Relaxed surfaces of Cu4TeAs7O24 (C2)

Miller indices refer to the conventional cell with roughly a = 9.8 Å, b = 16.5 Å, c = 7.0 Å, beta = 139.5°. A slab's termination, or an adsorbate's site, needn't be the most stable one. Unless it was free, the lattice is the bulk crystal's, which may come from another functional.

A (001) slab (14 As, 8 Cu, 48 O and 2 Te atoms, net moment 6 μB), relaxed in RPBE with the first 38 atoms held:
72
Lattice="9.7979 0 0 -4.5311 8.6873 0 0 0 23.8694" pbc="T T F"
Cu 1.88 3.132 6.704
Cu 6.744 3.222 6.779
O 2.922 4.726 7.149
O 0.237 0.443 7.219
O 5.084 0.453 7.159
O 2.7 1.458 7.217
O 7.666 1.528 7.209
O 0.019 3.089 7.22
O 4.878 3.06 7.229
O -1.962 4.775 7.152
O 0.479 5.739 7.241
O 5.384 5.728 7.227
O 2.681 7.323 7.194
O -2.25 7.424 7.243
As 1.723 0.143 8.24
Te 6.657 0.146 8.244
As 1.984 5.926 8.236
As -2.908 6.035 8.236
As 4.209 1.632 8.298
As -0.55 1.664 8.309
As -0.5 4.586 8.291
As 4.42 4.575 8.29
O 3.323 0.347 9.307
O 0.933 1.476 9.336
O -1.22 3.105 9.317
O 3.661 3.104 9.327
O 1.04 4.653 9.327
O 5.949 4.695 9.324
O -1.391 5.797 9.326
O 3.494 5.77 9.31
O 1.386 7.372 9.343
O -3.488 7.452 9.324
O 8.307 0.369 9.373
O 5.734 1.489 9.36
Cu 2.062 3.301 10.63
Cu 6.938 3.407 10.685
Cu -0.253 7.766 10.685
Cu 4.776 7.778 10.739
O 0.495 3.601 11.943
O 5.481 1.019 12.047
O 3.068 2.148 12.017
O 7.971 2.097 12.03
O 5.419 3.728 11.996
O -1.704 5.395 12.037
O 0.817 6.52 12.002
O 5.681 6.56 12.041
O 0.607 0.931 12.053
O 3.294 5.403 12.072
O -1.744 8.058 12.094
O 3.118 8.062 12.064
As 2.159 0.912 13.069
As 6.994 0.871 13.071
As -0.252 2.191 13.097
As 4.698 2.351 13.102
Te -0.085 5.103 13.101
As 4.801 5.154 13.112
As 2.429 6.642 13.086
As -2.569 6.657 13.084
O 8.559 0.963 14.137
O 3.679 1.11 14.145
O 1.235 2.051 14.138
O -0.817 3.625 14.108
O 4.145 3.769 14.085
O 1.505 5.406 14.146
O 6.304 5.456 14.109
O 1.815 8.083 14.128
O 6.168 2.064 14.155
O 3.876 6.437 14.228
O -2.969 8.123 14.185
O -1.047 6.4 14.258
Cu 4.94 8.004 14.646
Cu -0.076 8.091 14.604

A (001) slab with O added as an adsorbate (14 As, 8 Cu, 49 O and 2 Te atoms, net moment 6 μB), relaxed in RPBE with the first 38 atoms held:
73
Lattice="9.7979 0 0 -4.5311 8.6873 0 0 0 23.8694" pbc="T T F"
Cu 1.88 3.132 6.704
Cu 6.744 3.222 6.779
O 2.922 4.726 7.149
O 0.237 0.443 7.219
O 5.084 0.453 7.159
O 2.7 1.458 7.217
O 7.666 1.528 7.209
O 0.019 3.089 7.22
O 4.878 3.06 7.229
O -1.962 4.775 7.152
O 0.479 5.739 7.241
O 5.384 5.728 7.227
O 2.681 7.323 7.194
O -2.25 7.424 7.243
As 1.723 0.143 8.24
Te 6.657 0.146 8.244
As 1.984 5.926 8.236
As -2.908 6.035 8.236
As 4.209 1.632 8.298
As -0.55 1.664 8.309
As -0.5 4.586 8.291
As 4.42 4.575 8.29
O 3.323 0.347 9.307
O 0.933 1.476 9.336
O -1.22 3.105 9.317
O 3.661 3.104 9.327
O 1.04 4.653 9.327
O 5.949 4.695 9.324
O -1.391 5.797 9.326
O 3.494 5.77 9.31
O 1.386 7.372 9.343
O -3.488 7.452 9.324
O 8.307 0.369 9.373
O 5.734 1.489 9.36
Cu 2.062 3.301 10.63
Cu 6.938 3.407 10.685
Cu -0.253 7.766 10.685
Cu 4.776 7.778 10.739
O 3.015 2.208 12.005
O 0.457 3.588 12.041
O -1.742 5.362 12.038
O 0.532 0.952 12.144
O 5.414 1.091 12.143
O 7.891 2.105 12.143
O 5.341 3.787 12.111
O 0.739 6.539 12.091
O 5.612 6.569 12.139
O 3.191 5.465 12.182
O 2.994 8.105 12.192
O -1.983 8.085 12.472
As 2.121 1.105 13.051
As -2.635 6.479 13.092
As 6.899 0.867 13.199
As -0.383 2.178 13.196
As 4.687 2.417 13.21
Te -0.097 5.093 13.162
As 4.666 5.194 13.216
As 2.333 6.713 13.218
O 8.477 0.961 14.249
O 3.591 1.182 14.159
O -0.862 3.642 14.202
O 4.045 3.8 14.196
O 6.227 5.448 14.208
O 1.147 1.986 14.253
O 6.105 2.099 14.283
O 1.437 5.434 14.265
O -1.144 6.373 14.27
O 3.83 6.513 14.319
O 1.638 8.108 14.252
Cu -0.306 8.131 14.983
Cu 4.861 8.055 15.057
O -3.052 8.028 15.297
O -2.007 8.187 16.097

A (001) slab with O added as an adsorbate (14 As, 8 Cu, 49 O and 2 Te atoms, net moment 6 μB), relaxed in RPBE with the first 38 atoms held:
73
Lattice="9.7979 0 0 -4.5311 8.6873 0 0 0 23.8694" pbc="T T F"
Cu -0.014 8.03 6.745
Cu 4.888 7.996 6.7
O -1.094 6.402 7.12
O 3.871 6.391 7.147
O 3.663 1.002 7.225
O 8.556 0.965 7.22
O 1.234 2.003 7.218
O 6.14 2.026 7.196
O -0.818 3.615 7.223
O 4.09 3.709 7.247
O 1.472 5.424 7.185
O -3.046 8.07 7.212
O 1.863 8.073 7.227
O 6.286 5.385 7.251
As 4.663 2.296 8.241
Te -0.108 5.097 8.243
As 4.762 5.089 8.228
As 2.131 0.851 8.303
As 6.994 0.862 8.296
As -0.252 2.185 8.252
As -2.613 6.599 8.289
As 2.427 6.621 8.291
O 0.606 0.936 9.336
O 5.498 0.998 9.326
O 3.06 2.092 9.324
O 7.963 2.091 9.317
O 5.338 3.688 9.324
O 3.25 5.367 9.31
O 0.854 6.496 9.343
O 5.691 6.452 9.327
O -1.819 8.027 9.307
O 3.105 8.06 9.327
O 0.466 3.598 9.373
O -1.717 5.361 9.36
Cu 4.776 7.778 10.63
Cu 2.062 3.301 10.739
Cu 6.938 3.407 10.685
Cu -0.253 7.766 10.685
O 3.323 0.257 12.03
O 8.305 0.373 12.029
O 1.069 4.63 12.007
O 3.476 5.758 12.028
O -3.55 7.379 12.013
O 1.364 7.42 11.974
O 0.952 1.408 12.074
O 5.746 1.555 12.147
O -1.196 3.07 12.147
O 5.965 4.539 12.104
O -1.434 5.697 12.085
O 3.646 3.045 12.227
As 1.665 0.034 13.124
Te 6.695 0.141 13.149
As 4.155 1.456 13.1
As -0.508 1.65 13.138
As -0.481 4.521 13.124
As 4.361 4.609 13.067
As -2.919 5.929 13.142
As 1.927 5.929 13.073
O 5.344 5.707 14.132
O 0.438 5.769 14.084
O -2.286 7.328 14.112
O 2.674 7.279 14.14
O 0.22 0.364 14.182
O 5.09 0.351 14.233
O 2.674 1.267 14.159
O 7.702 1.492 14.233
O 0.18 3.075 14.185
O 2.847 4.753 14.171
O -1.984 4.685 14.26
O 4.79 2.99 14.537
Cu 6.755 3.15 14.774
Cu 2.104 3.049 14.869
O 3.923 3.015 15.661

A (001) slab with O added as an adsorbate (14 As, 8 Cu, 49 O and 2 Te atoms, net moment 5.9 μB), relaxed in RPBE with the first 38 atoms held:
73
Lattice="9.7979 0 0 -4.5311 8.6873 0 0 0 23.8694" pbc="T T F"
Cu -0.014 8.03 6.745
Cu 4.888 7.996 6.7
O -1.094 6.402 7.12
O 3.871 6.391 7.147
O 3.663 1.002 7.225
O 8.556 0.965 7.22
O 1.234 2.003 7.218
O 6.14 2.026 7.196
O -0.818 3.615 7.223
O 4.09 3.709 7.247
O 1.472 5.424 7.185
O -3.046 8.07 7.212
O 1.863 8.073 7.227
O 6.286 5.385 7.251
As 4.663 2.296 8.241
Te -0.108 5.097 8.243
As 4.762 5.089 8.228
As 2.131 0.851 8.303
As 6.994 0.862 8.296
As -0.252 2.185 8.252
As -2.613 6.599 8.289
As 2.427 6.621 8.291
O 0.606 0.936 9.336
O 5.498 0.998 9.326
O 3.06 2.092 9.324
O 7.963 2.091 9.317
O 5.338 3.688 9.324
O 3.25 5.367 9.31
O 0.854 6.496 9.343
O 5.691 6.452 9.327
O -1.819 8.027 9.307
O 3.105 8.06 9.327
O 0.466 3.598 9.373
O -1.717 5.361 9.36
Cu 4.776 7.778 10.63
Cu 2.062 3.301 10.739
Cu 6.938 3.407 10.685
Cu -0.253 7.766 10.685
O 1.098 4.622 12.017
O -1.406 5.771 12.027
O 1.387 7.382 12.012
O 3.278 0.267 12.079
O 8.265 0.378 12.053
O 0.908 1.435 12.088
O 5.691 1.456 12.061
O 3.579 3.043 12.071
O -1.229 3.104 12.068
O -3.609 7.4 12.075
O 5.93 4.632 12.166
O 3.528 5.76 12.165
As 4.16 1.517 13.111
As -0.591 1.66 13.113
As 4.303 4.412 13.087
As -0.476 4.54 13.051
As 1.961 5.929 13.143
As -2.854 5.992 13.092
As 1.654 0.104 13.162
Te 6.642 0.143 13.169
O 0.433 5.753 14.08
O -2.299 7.372 14.133
O 0.179 0.417 14.199
O 5.054 0.372 14.25
O 2.667 1.342 14.193
O 7.609 1.579 14.197
O 4.796 2.958 14.158
O 0.041 3.092 14.155
O -1.95 4.736 14.174
O 2.832 4.674 14.241
O 2.662 7.304 14.204
O 5.338 5.615 14.405
Cu 1.891 3.047 14.753
Cu 6.66 3.298 14.822
O 5.741 4.909 15.534

A (001) slab with O2H added as an adsorbate (14 As, 8 Cu, 1 H, 50 O and 2 Te atoms, net moment 7 μB), relaxed in RPBE with the first 38 atoms held:
75
Lattice="9.7979 0 0 -4.5311 8.6873 0 0 0 23.8694" pbc="T T F"
Cu 1.88 3.132 6.704
Cu 6.744 3.222 6.779
O 2.922 4.726 7.149
O 0.237 0.443 7.219
O 5.084 0.453 7.159
O 2.7 1.458 7.217
O 7.666 1.528 7.209
O 0.019 3.089 7.22
O 4.878 3.06 7.229
O -1.962 4.775 7.152
O 0.479 5.739 7.241
O 5.384 5.728 7.227
O 2.681 7.323 7.194
O -2.25 7.424 7.243
As 1.723 0.143 8.24
Te 6.657 0.146 8.244
As 1.984 5.926 8.236
As -2.908 6.035 8.236
As 4.209 1.632 8.298
As -0.55 1.664 8.309
As -0.5 4.586 8.291
As 4.42 4.575 8.29
O 3.323 0.347 9.307
O 0.933 1.476 9.336
O -1.22 3.105 9.317
O 3.661 3.104 9.327
O 1.04 4.653 9.327
O 5.949 4.695 9.324
O -1.391 5.797 9.326
O 3.494 5.77 9.31
O 1.386 7.372 9.343
O -3.488 7.452 9.324
O 8.307 0.369 9.373
O 5.734 1.489 9.36
Cu 2.062 3.301 10.63
Cu 6.938 3.407 10.685
Cu -0.253 7.766 10.685
Cu 4.776 7.778 10.739
O 7.973 2.154 12.03
O 0.528 3.657 12.028
O 5.418 3.733 12.025
O 5.7 6.544 12.04
O 5.511 1.032 12.097
O 0.663 1.07 12.122
O 3.08 2.163 12.084
O -1.663 5.439 12.074
O 3.302 5.424 12.12
O 0.855 6.581 12.063
O -1.758 8.071 12.075
O 3.153 8.104 12.091
As 2.224 0.857 13.061
As 7.029 0.898 13.118
As -0.308 2.283 13.08
As 4.721 2.366 13.14
As 4.824 5.166 13.14
As -2.591 6.674 13.11
As 2.491 6.692 13.131
Te -0.06 5.194 13.16
O 8.613 1.046 14.129
O 4.16 3.781 14.127
O 6.338 5.444 14.124
O -3.043 8.159 14.137
O 3.693 1.065 14.178
O 6.188 2.092 14.196
O 1.323 2.172 14.214
O -0.787 3.686 14.163
O 1.526 5.488 14.224
O 3.963 6.485 14.233
O 1.924 8.134 14.201
O -1.059 6.481 14.297
Cu 0.033 8.089 14.691
Cu 4.869 8.008 15.096
H 1.189 1.919 15.157
O 0.039 0.045 16.804
O 0.736 1.103 16.94

A (001) slab with O2H added as an adsorbate (14 As, 8 Cu, 1 H, 50 O and 2 Te atoms, net moment 7 μB), relaxed in RPBE with the first 38 atoms held:
75
Lattice="9.7979 0 0 -4.5311 8.6873 0 0 0 23.8694" pbc="T T F"
Cu -0.014 8.03 6.745
Cu 4.888 7.996 6.7
O -1.094 6.402 7.12
O 3.871 6.391 7.147
O 3.663 1.002 7.225
O 8.556 0.965 7.22
O 1.234 2.003 7.218
O 6.14 2.026 7.196
O -0.818 3.615 7.223
O 4.09 3.709 7.247
O 1.472 5.424 7.185
O -3.046 8.07 7.212
O 1.863 8.073 7.227
O 6.286 5.385 7.251
As 4.663 2.296 8.241
Te -0.108 5.097 8.243
As 4.762 5.089 8.228
As 2.131 0.851 8.303
As 6.994 0.862 8.296
As -0.252 2.185 8.252
As -2.613 6.599 8.289
As 2.427 6.621 8.291
O 0.606 0.936 9.336
O 5.498 0.998 9.326
O 3.06 2.092 9.324
O 7.963 2.091 9.317
O 5.338 3.688 9.324
O 3.25 5.367 9.31
O 0.854 6.496 9.343
O 5.691 6.452 9.327
O -1.819 8.027 9.307
O 3.105 8.06 9.327
O 0.466 3.598 9.373
O -1.717 5.361 9.36
Cu 4.776 7.778 10.63
Cu 2.062 3.301 10.739
Cu 6.938 3.407 10.685
Cu -0.253 7.766 10.685
O 3.301 0.281 12.047
O 1.035 4.577 12.04
O 1.319 7.34 12.019
O -3.572 7.4 12.043
O 8.262 0.31 12.081
O 0.851 1.344 12.125
O 5.704 1.451 12.089
O 3.597 3.044 12.09
O -1.286 3.069 12.07
O 5.944 4.579 12.066
O -1.451 5.727 12.096
O 3.45 5.711 12.112
As 1.767 0.045 13.077
As 4.158 1.585 13.131
As -0.656 1.657 13.073
As -0.533 4.521 13.112
As 4.36 4.488 13.107
As 1.932 5.84 13.142
As -2.97 5.929 13.141
Te 6.587 0.072 13.169
O 2.623 1.363 14.136
O 0.011 3.013 14.137
O 0.423 5.687 14.133
O -2.309 7.346 14.127
O 0.133 0.279 14.219
O 7.624 1.463 14.217
O 4.812 2.996 14.198
O 2.832 4.62 14.222
O 5.324 5.658 14.151
O 2.61 7.242 14.204
O 5.019 0.381 14.259
O -2.012 4.702 14.251
Cu 6.694 3.159 14.669
Cu 1.896 3.118 15.098
H 0.29 0.517 15.16
O 1.462 2.425 16.819
O 0.766 1.37 16.97

A (001) slab with O2H added as an adsorbate (14 As, 8 Cu, 1 H, 50 O and 2 Te atoms, net moment 5 μB), relaxed in RPBE with the first 38 atoms held:
75
Lattice="9.7979 0 0 -4.5311 8.6873 0 0 0 23.8694" pbc="T T F"
Cu -0.014 8.03 6.745
Cu 4.888 7.996 6.7
O -1.094 6.402 7.12
O 3.871 6.391 7.147
O 3.663 1.002 7.225
O 8.556 0.965 7.22
O 1.234 2.003 7.218
O 6.14 2.026 7.196
O -0.818 3.615 7.223
O 4.09 3.709 7.247
O 1.472 5.424 7.185
O -3.046 8.07 7.212
O 1.863 8.073 7.227
O 6.286 5.385 7.251
As 4.663 2.296 8.241
Te -0.108 5.097 8.243
As 4.762 5.089 8.228
As 2.131 0.851 8.303
As 6.994 0.862 8.296
As -0.252 2.185 8.252
As -2.613 6.599 8.289
As 2.427 6.621 8.291
O 0.606 0.936 9.336
O 5.498 0.998 9.326
O 3.06 2.092 9.324
O 7.963 2.091 9.317
O 5.338 3.688 9.324
O 3.25 5.367 9.31
O 0.854 6.496 9.343
O 5.691 6.452 9.327
O -1.819 8.027 9.307
O 3.105 8.06 9.327
O 0.466 3.598 9.373
O -1.717 5.361 9.36
Cu 4.776 7.778 10.63
Cu 2.062 3.301 10.739
Cu 6.938 3.407 10.685
Cu -0.253 7.766 10.685
O 3.31 0.271 12.042
O 8.279 0.357 11.996
O 0.924 1.427 12.016
O 5.72 1.476 12.036
O 3.609 3.055 12.044
O 1.074 4.626 11.975
O 5.977 4.579 12.029
O -1.427 5.761 12.047
O -3.572 7.409 11.998
O 1.361 7.38 11.967
O -1.239 3.099 12.058
O 3.5 5.739 12.074
As 1.684 0.094 13.103
Te 6.639 0.12 13.114
As -0.553 1.647 13.054
As 4.167 1.567 13.079
As 4.368 4.486 13.072
As -0.49 4.555 13.052
As 1.975 5.883 13.103
As -2.943 5.964 13.093
O 0.206 0.411 14.139
O 2.659 1.38 14.115
O 4.833 2.993 14.139
O 0.102 3.084 14.091
O 5.37 5.62 14.124
O 0.453 5.747 14.063
O 2.666 7.285 14.144
O -2.32 7.36 14.091
O 5.067 0.398 14.213
O 7.656 1.527 14.154
O 2.846 4.644 14.17
O -1.951 4.728 14.209
Cu 6.701 3.226 14.53
Cu 1.809 3.027 15.047
O 2.787 2.956 16.617
H 3.107 1.188 17.181
O 2.337 1.798 17.262

A (001) slab with O2H added as an adsorbate (14 As, 8 Cu, 1 H, 50 O and 2 Te atoms, net moment 5 μB), relaxed in RPBE with the first 38 atoms held:
75
Lattice="9.7979 0 0 -4.5311 8.6873 0 0 0 23.8694" pbc="T T F"
Cu 1.88 3.132 6.704
Cu 6.744 3.222 6.779
O 2.922 4.726 7.149
O 0.237 0.443 7.219
O 5.084 0.453 7.159
O 2.7 1.458 7.217
O 7.666 1.528 7.209
O 0.019 3.089 7.22
O 4.878 3.06 7.229
O -1.962 4.775 7.152
O 0.479 5.739 7.241
O 5.384 5.728 7.227
O 2.681 7.323 7.194
O -2.25 7.424 7.243
As 1.723 0.143 8.24
Te 6.657 0.146 8.244
As 1.984 5.926 8.236
As -2.908 6.035 8.236
As 4.209 1.632 8.298
As -0.55 1.664 8.309
As -0.5 4.586 8.291
As 4.42 4.575 8.29
O 3.323 0.347 9.307
O 0.933 1.476 9.336
O -1.22 3.105 9.317
O 3.661 3.104 9.327
O 1.04 4.653 9.327
O 5.949 4.695 9.324
O -1.391 5.797 9.326
O 3.494 5.77 9.31
O 1.386 7.372 9.343
O -3.488 7.452 9.324
O 8.307 0.369 9.373
O 5.734 1.489 9.36
Cu 2.062 3.301 10.63
Cu 6.938 3.407 10.685
Cu -0.253 7.766 10.685
Cu 4.776 7.778 10.739
O 5.508 1.012 12.031
O 3.081 2.118 12.026
O 7.982 2.117 12.044
O 0.519 3.62 11.968
O 5.407 3.707 11.999
O -1.71 5.381 12.016
O 0.846 6.504 12.003
O 5.663 6.532 12.034
O 0.608 0.951 12.051
O 3.273 5.375 12.095
O -1.785 8.045 12.057
O 3.152 8.059 12.053
As 2.16 0.876 13.067
As 7.012 0.876 13.068
As -0.229 2.206 13.111
As 4.695 2.313 13.095
Te -0.105 5.129 13.093
As 4.798 5.121 13.121
As -2.584 6.65 13.067
As 2.448 6.659 13.076
O 3.697 1.007 14.12
O 8.572 0.985 14.146
O 1.263 2.04 14.144
O -0.792 3.646 14.127
O 4.138 3.728 14.091
O 6.31 5.43 14.098
O 1.847 8.089 14.096
O 6.16 2.043 14.161
O 1.48 5.437 14.193
O 3.875 6.407 14.239
O -1.05 6.464 14.195
O -3.016 8.108 14.158
Cu 4.912 8.007 14.644
Cu 0.001 8.178 15.01
H 1.283 5.858 15.756
O 1.161 6.182 16.728
O 0.476 7.34 16.676

A (001) slab (14 As, 8 Cu, 48 O and 2 Te atoms, net moment 4.9 μB), relaxed in RPBE with the first 38 atoms held:
72
Lattice="9.7979 0 0 -4.5311 8.6873 0 0 0 23.8694" pbc="T T F"
Cu -0.014 8.03 6.745
Cu 4.888 7.996 6.7
O -1.094 6.402 7.12
O 3.871 6.391 7.147
O 3.663 1.002 7.225
O 8.556 0.965 7.22
O 1.234 2.003 7.218
O 6.14 2.026 7.196
O -0.818 3.615 7.223
O 4.09 3.709 7.247
O 1.472 5.424 7.185
O -3.046 8.07 7.212
O 1.863 8.073 7.227
O 6.286 5.385 7.251
As 4.663 2.296 8.241
Te -0.108 5.097 8.243
As 4.762 5.089 8.228
As 2.131 0.851 8.303
As 6.994 0.862 8.296
As -0.252 2.185 8.252
As -2.613 6.599 8.289
As 2.427 6.621 8.291
O 0.606 0.936 9.336
O 5.498 0.998 9.326
O 3.06 2.092 9.324
O 7.963 2.091 9.317
O 5.338 3.688 9.324
O 3.25 5.367 9.31
O 0.854 6.496 9.343
O 5.691 6.452 9.327
O -1.819 8.027 9.307
O 3.105 8.06 9.327
O 0.466 3.598 9.373
O -1.717 5.361 9.36
Cu 4.776 7.778 10.63
Cu 2.062 3.301 10.739
Cu 6.938 3.407 10.685
Cu -0.253 7.766 10.685
O 3.307 0.292 12.045
O 8.28 0.355 11.993
O 0.93 1.447 12.043
O 5.723 1.489 12.037
O 1.082 4.6 12.009
O 5.976 4.587 12.026
O -3.556 7.415 11.989
O 1.351 7.378 11.968
O -1.244 3.092 12.067
O 3.595 3.066 12.075
O 3.489 5.739 12.068
O -1.418 5.756 12.051
As 1.685 0.088 13.103
Te 6.638 0.122 13.111
As -0.564 1.635 13.068
As 4.178 1.573 13.084
As -0.505 4.547 13.068
As 4.39 4.512 13.072
As 1.972 5.895 13.103
As -2.934 5.97 13.098
O 0.207 0.392 14.137
O 0.043 3.065 14.139
O 0.458 5.731 14.077
O 5.368 5.663 14.11
O 2.66 7.292 14.141
O -2.3 7.363 14.086
O 5.067 0.4 14.208
O 2.677 1.363 14.157
O 7.651 1.504 14.161
O 4.831 3.011 14.156
O -1.971 4.731 14.21
O 2.889 4.707 14.214
Cu 6.713 3.198 14.585
Cu 1.909 3.069 14.657
